Relaxed surfaces of V3GaC (Cmcm)

Miller indices refer to the conventional cell with roughly a = 3.0 Å, b = 10.3 Å, c = 8.0 Å. A slab's termination, or an adsorbate's site, needn't be the most stable one. Unless it was free, the lattice is the bulk crystal's, which may come from another functional.

A (130) slab with H added as an adsorbate (C8Ga8HV24), relaxed in RPBE with the first 20 atoms held:
41
Lattice="6.8603 0 0 0 8.0476 0 0 0 22.4232" pbc="T T F"
Ga 2.07 6.036 5.933
C 4.991 0.049 6.411
C 4.991 3.975 6.411
V 0.046 4.409 6.57
V 4.711 6.036 6.56
V 0.046 7.663 6.57
Ga 1.071 2.012 6.695
V 3.076 0.336 6.863
V 3.076 3.688 6.863
V 5.333 2.012 6.961
V 4.881 4.28 8.544
Ga 6.847 6.036 8.458
V 4.881 7.792 8.544
V 2.604 6.036 8.559
C 2.905 0.001 8.847
C 2.905 4.023 8.847
V 3.218 2.012 9.001
V 0.942 0.35 9.053
V 0.942 3.674 9.053
Ga 5.849 2.012 9.45
Ga 4.912 6.036 10.462
V 2.958 4.368 10.871
V 0.69 6.036 10.932
V 2.958 7.703 10.871
C 0.991 0.005 11.082
C 0.991 4.019 11.082
V 5.876 0.261 11.36
V 1.323 2.012 11.388
Ga 3.925 2.012 11.441
V 5.876 3.763 11.36
V 5.416 6.036 12.937
V 0.83 4.351 13.074
V 0.83 7.72 13.074
Ga 2.837 6.036 13.223
V 3.837 0.441 13.392
V 6.012 2.012 13.428
V 3.837 3.583 13.392
C 5.774 4.088 13.473
C 5.774 7.983 13.473
Ga 1.735 2.012 14.002
H 4.36 2.012 14.306

A (130) slab with H added as an adsorbate (C8Ga8HV24), relaxed in RPBE with the first 20 atoms held:
41
Lattice="6.8603 0 0 0 8.0476 0 0 0 22.4232" pbc="T T F"
Ga 2.07 6.036 5.933
C 4.991 0.049 6.411
C 4.991 3.975 6.411
V 0.046 4.409 6.57
V 4.711 6.036 6.56
V 0.046 7.663 6.57
Ga 1.071 2.012 6.695
V 3.076 0.336 6.863
V 3.076 3.688 6.863
V 5.333 2.012 6.961
V 4.881 4.28 8.544
Ga 6.847 6.036 8.458
V 4.881 7.792 8.544
V 2.604 6.036 8.559
C 2.905 0.001 8.847
C 2.905 4.023 8.847
V 3.218 2.012 9.001
V 0.942 0.35 9.053
V 0.942 3.674 9.053
Ga 5.849 2.012 9.45
Ga 4.921 6.036 10.51
V 2.969 4.362 10.867
V 0.695 6.036 10.888
V 2.969 7.71 10.867
C 1.011 4.032 11.087
C 1.011 8.04 11.087
V 5.9 0.25 11.365
V 1.309 2.012 11.354
V 5.9 3.774 11.365
Ga 3.933 2.012 11.457
V 5.525 6.036 13.031
V 0.865 4.412 13.072
V 0.865 7.659 13.072
Ga 2.915 6.036 13.235
V 3.879 0.385 13.341
V 6.115 2.012 13.317
V 3.879 3.639 13.341
C 5.784 0.001 13.488
C 5.784 4.023 13.488
H 0.351 6.036 13.826
Ga 1.875 2.012 13.966
